Relaxed crystal structures

Li2MnTeO6 (R3), relaxed in r2SCAN+U:
{"group": "R3", "cell": {"a": 4.984, "c": 13.105}, "sites": [["Li", "3a", 0, 0, 0], ["Li", "3a", 0, 0, 0.4968], ["Mn", "3a", 0, 0, 0.2115], ["Te", "3a", 0, 0, 0.7111], ["O", "9b", 0.0452, 0.3425, 0.2864], ["O", "9b", 0.0453, 0.6985, 0.7867]]}

Li16Mn7MoTe8O48 (R3), relaxed in r2SCAN+U:
{"group": "R3", "cell": {"a": 10.001, "c": 26.374}, "sites": [["Li", "3a", 0, 0, 0], ["Li", "3a", 0, 0, 0.2449], ["Li", "3a", 0, 0, 0.4943], ["Li", "3a", 0, 0, 0.7453], ["Li", "9b", 0.002, 0.5019, 0.7449], ["Li", "9b", 0.0069, 0.5038, 0.2453], ["Li", "9b", 0.1665, 0.8303, 0.8251], ["Li", "9b", 0.1674, 0.3348, 0.3266], ["Mn", "3a", 0, 0, 0.3876], ["Mn", "9b", 0.0004, 0.5001, 0.8875], ["Mn", "9b", 0.0006, 0.5004, 0.3875], ["Mo", "3a", 0, 0, 0.888], ["Te", "3a", 0, 0, 0.1379], ["Te", "3a", 0, 0, 0.638], ["Te", "9b", 0.0036, 0.501, 0.1369], ["Te", "9b", 0.1677, 0.8311, 0.972], ["O", "9b", 0.0034, 0.188, 0.5166], ["O", "9b", 0.0035, 0.3151, 0.266], ["O", "9b", 0.005, 0.1908, 0.0165], ["O", "9b", 0.0048, 0.3176, 0.7653], ["O", "9b", 0.0061, 0.8156, 0.7668], ["O", "9b", 0.0068, 0.6888, 0.018], ["O", "9b", 0.007, 0.6919, 0.517], ["O", "9b", 0.0077, 0.8184, 0.2668], ["O", "9b", 0.0141, 0.8497, 0.935], ["O", "9b", 0.0136, 0.8559, 0.4332], ["O", "9b", 0.019, 0.1623, 0.1831], ["O", "9b", 0.0191, 0.1622, 0.6834], ["O", "9b", 0.1692, 0.0204, 0.35], ["O", "9b", 0.173, 0.1491, 0.0999], ["O", "9b", 0.1738, 0.0206, 0.8471], ["O", "9b", 0.1739, 0.1487, 0.6004]]}

Li16Mn7MoTe8O48 (R3), relaxed in HSE06:
{"group": "R3", "cell": {"a": 10, "c": 26.377}, "sites": [["Li", "3a", 0, 0, 0], ["Li", "3a", 0, 0, 0.2188], ["Li", "3a", 0, 0, 0.4657], ["Li", "3a", 0, 0, 0.7128], ["Li", "9b", 0.0006, 0.5005, 0.9614], ["Li", "9b", 0.002, 0.4985, 0.716], ["Li", "9b", 0.0104, 0.5055, 0.214], ["Li", "9b", 0.1679, 0.3362, 0.7947], ["Mn", "3a", 0, 0, 0.3562], ["Mn", "9b", 0.0014, 0.5003, 0.8565], ["Mn", "9b", 0.0023, 0.5009, 0.3564], ["Mo", "3a", 0, 0, 0.8573], ["Te", "3a", 0, 0, 0.109], ["Te", "3a", 0, 0, 0.6065], ["Te", "9b", 0.0044, 0.5048, 0.1049], ["Te", "9b", 0.1664, 0.3335, 0.9419], ["O", "9b", 0.002, 0.691, 0.9858], ["O", "9b", 0.0037, 0.8128, 0.2373], ["O", "9b", 0.005, 0.1903, 0.9872], ["O", "9b", 0.0047, 0.8162, 0.7342], ["O", "9b", 0.0064, 0.3123, 0.7356], ["O", "9b", 0.0093, 0.1956, 0.4841], ["O", "9b", 0.0113, 0.6906, 0.4836], ["O", "9b", 0.0147, 0.8559, 0.4005], ["O", "9b", 0.0184, 0.3497, 0.9036], ["O", "9b", 0.0176, 0.8548, 0.9008], ["O", "9b", 0.0191, 0.1623, 0.1521], ["O", "9b", 0.0208, 0.1627, 0.6519], ["O", "9b", 0.1645, 0.0217, 0.818], ["O", "9b", 0.1689, 0.144, 0.0676], ["O", "9b", 0.1707, 0.0229, 0.3197], ["O", "9b", 0.1725, 0.1451, 0.5686]]}

Li16Mn7WTe8O48 (P1), relaxed in r2SCAN+U:
{"group": "P1", "cell": {"a": 9.991, "b": 10.063, "c": 10.602, "alpha": 118.7, "beta": 61.52, "gamma": 119.9}, "sites": [["Li", "1a", 0.5, 0, 0.0001], ["Li", "1a", 0.2633, 0.2551, 0.2451], ["Li", "1a", 0.4956, -0.0044, 0.5048], ["Li", "1a", 0.253, 0.2428, 0.7448], ["Li", "1a", 0.5008, 0.503, 0.0046], ["Li", "1a", 0.2545, 0.7436, 0.2342], ["Li", "1a", 0.5043, 0.494, 0.4929], ["Li", "1a", 0.2489, 0.7406, 0.7375], ["Li", "1a", 0.0382, -0.0421, -0.1181], ["Li", "1a", 0.7465, 0.2561, 0.2474], ["Li", "1a", -0.0019, -0.0064, 0.5028], ["Li", "1a", 0.7524, 0.2471, 0.7489], ["Li", "1a", -0.0012, 0.5021, 0.0054], ["Li", "1a", 0.7475, 0.7349, 0.2419], ["Li", "1a", 0.0004, 0.4991, 0.5047], ["Li", "1a", 0.7537, 0.7436, 0.738], ["W", "1a", -0.1048, 0.0996, 0.312], ["Mn", "1a", 0.3966, 0.104, 0.817], ["Mn", "1a", 0.3936, 0.6029, 0.3176], ["Mn", "1a", 0.3942, 0.6022, 0.8167], ["Mn", "1a", 0.3944, 0.1003, 0.3155], ["Mn", "1a", 0.8932, 0.1034, 0.8167], ["Mn", "1a", 0.895, 0.6036, 0.3176], ["Mn", "1a", 0.8939, 0.5999, 0.8162], ["Te", "1a", 0.1466, 0.3526, 0.0621], ["Te", "1a", 0.1499, 0.3505, 0.5701], ["Te", "1a", 0.1479, 0.852, 0.0587], ["Te", "1a", 0.1473, 0.8503, 0.5589], ["Te", "1a", 0.644, 0.3523, 0.0658], ["Te", "1a", 0.642, 0.3544, 0.5713], ["Te", "1a", 0.6435, 0.8521, 0.0591], ["Te", "1a", 0.6386, 0.8485, 0.5697], ["O", "1a", 0.3278, 0.455, 0.4335], ["O", "1a", 0.0228, 0.2817, 0.4328], ["O", "1a", 0.2044, 0.1552, 0.4331], ["O", "1a", 0.0888, 0.0452, 0.182], ["O", "1a", 0.4583, 0.2163, 0.1788], ["O", "1a", 0.2733, 0.4075, 0.1764], ["O", "1a", 0.3357, 0.4689, 0.9279], ["O", "1a", 0.0252, 0.2871, 0.9303], ["O", "1a", 0.208, 0.162, 0.9264], ["O", "1a", 0.0828, 0.0373, 0.6876], ["O", "1a", 0.4574, 0.2147, 0.6787], ["O", "1a", 0.2783, 0.4098, 0.6868], ["O", "1a", 0.3376, 0.9682, 0.4267], ["O", "1a", 0.0311, 0.7926, 0.4308], ["O", "1a", 0.2074, 0.6626, 0.4307], ["O", "1a", 0.0838, 0.5374, 0.1762], ["O", "1a", 0.4621, 0.7223, 0.1693], ["O", "1a", 0.2835, 0.9151, 0.1741], ["O", "1a", 0.3361, 0.9703, 0.9267], ["O", "1a", 0.0341, 0.7893, 0.921], ["O", "1a", 0.2102, 0.6627, 0.9276], ["O", "1a", 0.0812, 0.5337, 0.678], ["O", "1a", 0.4521, 0.7137, 0.6803], ["O", "1a", 0.2768, 0.9154, 0.6814], ["O", "1a", 0.8271, 0.4552, 0.4361], ["O", "1a", 0.5272, 0.284, 0.4305], ["O", "1a", 0.7082, 0.1572, 0.4333], ["O", "1a", 0.5887, 0.0439, 0.178], ["O", "1a", 0.9548, 0.2232, 0.1867], ["O", "1a", 0.7787, 0.415, 0.1769], ["O", "1a", 0.8328, 0.4687, 0.9292], ["O", "1a", 0.5259, 0.2881, 0.9307], ["O", "1a", 0.7085, 0.1632, 0.9261], ["O", "1a", 0.5862, 0.0419, 0.6823], ["O", "1a", 0.9574, 0.2147, 0.678], ["O", "1a", 0.7752, 0.4102, 0.6848], ["O", "1a", 0.8359, 0.9725, 0.4287], ["O", "1a", 0.5332, 0.7966, 0.4349], ["O", "1a", 0.7075, 0.6672, 0.4311], ["O", "1a", 0.5806, 0.5374, 0.1783], ["O", "1a", 0.9625, 0.7282, 0.1714], ["O", "1a", 0.7759, 0.9133, 0.1815], ["O", "1a", 0.8342, 0.9716, 0.9293], ["O", "1a", 0.5325, 0.7918, 0.9209], ["O", "1a", 0.7121, 0.6659, 0.9267], ["O", "1a", 0.5825, 0.5411, 0.6806], ["O", "1a", 0.9608, 0.7224, 0.6824], ["O", "1a", 0.7823, 0.9145, 0.6764]]}

Li16Mn7ZrTe8O48 (R3), relaxed in r2SCAN+U:
{"group": "R3", "cell": {"a": 10.018, "c": 26.417}, "sites": [["Li", "3a", 0, 0, 0], ["Li", "3a", 0, 0, 0.2456], ["Li", "3a", 0, 0, 0.4946], ["Li", "3a", 0, 0, 0.7455], ["Li", "9b", 0.0032, 0.5034, 0.7455], ["Li", "9b", 0.0079, 0.504, 0.2459], ["Li", "9b", 0.1671, 0.3354, 0.3271], ["Li", "9b", 0.167, 0.8302, 0.8253], ["Mn", "3a", 0, 0, 0.388], ["Mn", "9b", 0, 0.5001, 0.8879], ["Mn", "9b", 0.0005, 0.5005, 0.388], ["Zr", "3a", 0, 0, 0.8872], ["Te", "3a", 0, 0, 0.1385], ["Te", "3a", 0, 0, 0.6385], ["Te", "9b", 0.0061, 0.5014, 0.1371], ["Te", "9b", 0.1679, 0.8299, 0.9728], ["O", "9b", 0.0015, 0.1845, 0.5168], ["O", "9b", 0.0044, 0.3149, 0.267], ["O", "9b", 0.0038, 0.318, 0.765], ["O", "9b", 0.0047, 0.1914, 0.0172], ["O", "9b", 0.006, 0.6922, 0.5172], ["O", "9b", 0.0055, 0.8149, 0.7676], ["O", "9b", 0.0082, 0.6886, 0.0196], ["O", "9b", 0.0085, 0.8195, 0.2675], ["O", "9b", 0.0127, 0.8561, 0.4335], ["O", "9b", 0.0161, 0.8466, 0.9365], ["O", "9b", 0.0202, 0.1622, 0.684], ["O", "9b", 0.0195, 0.1627, 0.1836], ["O", "9b", 0.1683, 0.0197, 0.3506], ["O", "9b", 0.1731, 0.1483, 0.1006], ["O", "9b", 0.1741, 0.1487, 0.6011], ["O", "9b", 0.1739, 0.4829, 0.5144]]}

Li16Mn7HfTe8O48 (R3), relaxed in r2SCAN+U:
{"group": "R3", "cell": {"a": 10.014, "c": 26.4}, "sites": [["Li", "3a", 0, 0, 0], ["Li", "3a", 0, 0, 0.2456], ["Li", "3a", 0, 0, 0.4946], ["Li", "3a", 0, 0, 0.7456], ["Li", "9b", 0.0029, 0.5031, 0.7455], ["Li", "9b", 0.0075, 0.5039, 0.2459], ["Li", "9b", 0.1671, 0.3352, 0.3271], ["Li", "9b", 0.1671, 0.8307, 0.8254], ["Mn", "3a", 0, 0, 0.3881], ["Mn", "9b", 0.0005, 0.5005, 0.388], ["Mn", "9b", 0, 0.5001, 0.888], ["Hf", "3a", 0, 0, 0.8874], ["Te", "3a", 0, 0, 0.1386], ["Te", "3a", 0, 0, 0.6386], ["Te", "9b", 0.0056, 0.5013, 0.1372], ["Te", "9b", 0.1678, 0.8301, 0.9727], ["O", "9b", 0.0017, 0.1848, 0.5169], ["O", "9b", 0.0041, 0.318, 0.7653], ["O", "9b", 0.0047, 0.1913, 0.0172], ["O", "9b", 0.0045, 0.3151, 0.2671], ["O", "9b", 0.0058, 0.692, 0.5172], ["O", "9b", 0.0056, 0.815, 0.7676], ["O", "9b", 0.0079, 0.6887, 0.0194], ["O", "9b", 0.0083, 0.8193, 0.2675], ["O", "9b", 0.013, 0.8561, 0.4335], ["O", "9b", 0.0165, 0.8476, 0.9362], ["O", "9b", 0.0194, 0.1626, 0.1837], ["O", "9b", 0.02, 0.1622, 0.684], ["O", "9b", 0.1685, 0.0199, 0.3506], ["O", "9b", 0.1731, 0.1485, 0.1006], ["O", "9b", 0.174, 0.1488, 0.6011], ["O", "9b", 0.1751, 0.4839, 0.5146]]}

Li16Mn7NbTe8O48 (P1), relaxed in r2SCAN+U:
{"group": "P1", "cell": {"a": 10.04, "b": 10.014, "c": 10.518, "alpha": 118.27, "beta": 61.72, "gamma": 120.1}, "sites": [["Li", "1a", 0.5, 0, 0.0001], ["Li", "1a", 0.2359, 0.2574, 0.2689], ["Li", "1a", 0.4902, 0.0109, 0.5322], ["Li", "1a", 0.2373, 0.2566, 0.7746], ["Li", "1a", 0.487, 0.5063, 0.0262], ["Li", "1a", 0.2373, 0.7467, 0.2688], ["Li", "1a", 0.4895, 0.5162, 0.532], ["Li", "1a", 0.2462, 0.7595, 0.7702], ["Li", "1a", -0.0111, 0.0092, 0.033], ["Li", "1a", 0.7501, 0.2596, 0.2745], ["Li", "1a", -0.015, 0.0086, 0.531], ["Li", "1a", 0.7417, 0.2541, 0.7681], ["Li", "1a", -0.0094, 0.5076, 0.0277], ["Li", "1a", 0.7452, 0.7579, 0.2699], ["Li", "1a", -0.012, 0.5051, 0.522], ["Li", "1a", 0.7406, 0.7581, 0.7717], ["Nb", "1a", 0.3842, 0.1156, 0.3444], ["Mn", "1a", 0.3835, 0.115, 0.8441], ["Mn", "1a", 0.3847, 0.6149, 0.3441], ["Mn", "1a", 0.3831, 0.6135, 0.8442], ["Mn", "1a", 0.8828, 0.1145, 0.3463], ["Mn", "1a", 0.8844, 0.1143, 0.8442], ["Mn", "1a", 0.8829, 0.6142, 0.344], ["Mn", "1a", 0.884, 0.6144, 0.8436], ["Te", "1a", 0.1337, 0.3629, 0.0932], ["Te", "1a", 0.1317, 0.3704, 0.5967], ["Te", "1a", 0.1353, 0.8603, 0.0874], ["Te", "1a", 0.13, 0.8596, 0.5963], ["Te", "1a", 0.6374, 0.3674, 0.0896], ["Te", "1a", 0.6333, 0.3676, 0.5988], ["Te", "1a", 0.6372, 0.8597, 0.0898], ["Te", "1a", 0.6349, 0.8645, 0.5923], ["O", "1a", 0.3253, 0.483, 0.4581], ["O", "1a", 0.0223, 0.3067, 0.4601], ["O", "1a", 0.1957, 0.1788, 0.4606], ["O", "1a", 0.0834, 0.0459, 0.199], ["O", "1a", 0.4485, 0.2325, 0.2021], ["O", "1a", 0.2711, 0.4268, 0.2057], ["O", "1a", 0.3217, 0.4813, 0.9574], ["O", "1a", 0.0189, 0.2987, 0.955], ["O", "1a", 0.1986, 0.175, 0.9581], ["O", "1a", 0.0725, 0.0494, 0.705], ["O", "1a", 0.4419, 0.2339, 0.713], ["O", "1a", 0.2686, 0.425, 0.7063], ["O", "1a", 0.3192, 0.9796, 0.4624], ["O", "1a", 0.0194, 0.8002, 0.4561], ["O", "1a", 0.1972, 0.6737, 0.4566], ["O", "1a", 0.0704, 0.5487, 0.2058], ["O", "1a", 0.4458, 0.7299, 0.2072], ["O", "1a", 0.2681, 0.9181, 0.2027], ["O", "1a", 0.3272, 0.9748, 0.9487], ["O", "1a", 0.0163, 0.7988, 0.9548], ["O", "1a", 0.1978, 0.6713, 0.9524], ["O", "1a", 0.0745, 0.5581, 0.7105], ["O", "1a", 0.4481, 0.7285, 0.706], ["O", "1a", 0.2676, 0.9248, 0.7078], ["O", "1a", 0.8211, 0.4826, 0.458], ["O", "1a", 0.5131, 0.3072, 0.4632], ["O", "1a", 0.6853, 0.1822, 0.4628], ["O", "1a", 0.5777, 0.0491, 0.205], ["O", "1a", 0.9493, 0.2286, 0.2061], ["O", "1a", 0.7658, 0.4234, 0.208], ["O", "1a", 0.8266, 0.4828, 0.9562], ["O", "1a", 0.5212, 0.301, 0.9528], ["O", "1a", 0.7001, 0.177, 0.9565], ["O", "1a", 0.5719, 0.0513, 0.7051], ["O", "1a", 0.9472, 0.2309, 0.7085], ["O", "1a", 0.7711, 0.426, 0.7078], ["O", "1a", 0.8217, 0.9797, 0.4589], ["O", "1a", 0.5168, 0.8, 0.4569], ["O", "1a", 0.6988, 0.6756, 0.4566], ["O", "1a", 0.5743, 0.5531, 0.2056], ["O", "1a", 0.948, 0.7263, 0.2042], ["O", "1a", 0.7684, 0.9202, 0.2026], ["O", "1a", 0.8245, 0.978, 0.9534], ["O", "1a", 0.5177, 0.7989, 0.9566], ["O", "1a", 0.6964, 0.6699, 0.9532], ["O", "1a", 0.5725, 0.5542, 0.7091], ["O", "1a", 0.942, 0.7259, 0.7071], ["O", "1a", 0.7673, 0.9262, 0.709]]}

Li16Mn7TiTe8O48 (R3), relaxed in r2SCAN+U:
{"group": "R3", "cell": {"a": 9.984, "c": 26.28}, "sites": [["Li", "3a", 0, 0, 0], ["Li", "3a", 0, 0, 0.2488], ["Li", "3a", 0, 0, 0.4994], ["Li", "3a", 0, 0, 0.7488], ["Li", "9b", 0.0009, 0.5002, 0.5005], ["Li", "9b", 0.0007, 0.5006, 0.0011], ["Li", "9b", 0.1669, 0.8321, 0.0823], ["Li", "9b", 0.1666, 0.8318, 0.5817], ["Mn", "3a", 0, 0, 0.1064], ["Mn", "9b", 0, 0.4999, 0.6063], ["Mn", "9b", 0.1664, 0.833, 0.4396], ["Ti", "3a", 0, 0, 0.6076], ["Te", "3a", 0, 0, 0.3559], ["Te", "3a", 0, 0, 0.856], ["Te", "9b", 0.0016, 0.5013, 0.8556], ["Te", "9b", 0.1676, 0.3362, 0.6899], ["O", "9b", 0.0214, 0.1702, 0.1437], ["O", "9b", 0.0216, 0.3491, 0.3945], ["O", "9b", 0.0224, 0.6728, 0.1427], ["O", "9b", 0.0227, 0.35, 0.894], ["O", "9b", 0.0234, 0.85, 0.3938], ["O", "9b", 0.0234, 0.8498, 0.8936], ["O", "9b", 0.0236, 0.6715, 0.6438], ["O", "9b", 0.0254, 0.1745, 0.6449], ["O", "9b", 0.1479, 0.477, 0.1438], ["O", "9b", 0.1494, 0.479, 0.6438], ["O", "9b", 0.1496, 0.6727, 0.3937], ["O", "9b", 0.1516, 0.6741, 0.8937], ["O", "9b", 0.1584, 0.144, 0.0607], ["O", "9b", 0.1623, 0.0183, 0.3105], ["O", "9b", 0.1622, 0.0189, 0.8103], ["O", "9b", 0.164, 0.1452, 0.5599]]}

Li16Mn7SiTe8O48 (R3), relaxed in r2SCAN+U:
{"group": "R3", "cell": {"a": 9.945, "c": 26.105}, "sites": [["Li", "3a", 0, 0, 0], ["Li", "3a", 0, 0, 0.2478], ["Li", "3a", 0, 0, 0.4993], ["Li", "3a", 0, 0, 0.7474], ["Li", "9b", 0.0014, 0.5008, 0.7484], ["Li", "9b", 0.0022, 0.4995, 0.2491], ["Li", "9b", 0.1667, 0.3353, 0.8331], ["Li", "9b", 0.1673, 0.8313, 0.3336], ["Mn", "3a", 0, 0, 0.1423], ["Mn", "9b", 0.1666, 0.3335, 0.9757], ["Mn", "9b", 0.1667, 0.8332, 0.4758], ["Si", "3a", 0, 0, 0.6416], ["Te", "3a", 0, 0, 0.3925], ["Te", "3a", 0, 0, 0.8925], ["Te", "9b", 0.0028, 0.5013, 0.3919], ["Te", "9b", 0.1677, 0.8317, 0.2266], ["O", "9b", 0.0026, 0.6895, 0.7704], ["O", "9b", 0.0042, 0.1879, 0.7715], ["O", "9b", 0.0039, 0.6877, 0.2716], ["O", "9b", 0.006, 0.191, 0.2719], ["O", "9b", 0.0057, 0.8161, 0.0211], ["O", "9b", 0.0068, 0.8183, 0.5212], ["O", "9b", 0.0083, 0.3172, 0.5225], ["O", "9b", 0.0078, 0.3187, 0.0215], ["O", "9b", 0.0171, 0.1621, 0.4383], ["O", "9b", 0.0172, 0.1619, 0.9384], ["O", "9b", 0.0177, 0.8561, 0.1882], ["O", "9b", 0.0195, 0.8643, 0.6857], ["O", "9b", 0.1637, 0.0239, 0.6063], ["O", "9b", 0.1729, 0.0244, 0.1049], ["O", "9b", 0.1731, 0.1515, 0.3545], ["O", "9b", 0.1732, 0.1519, 0.8546]]}
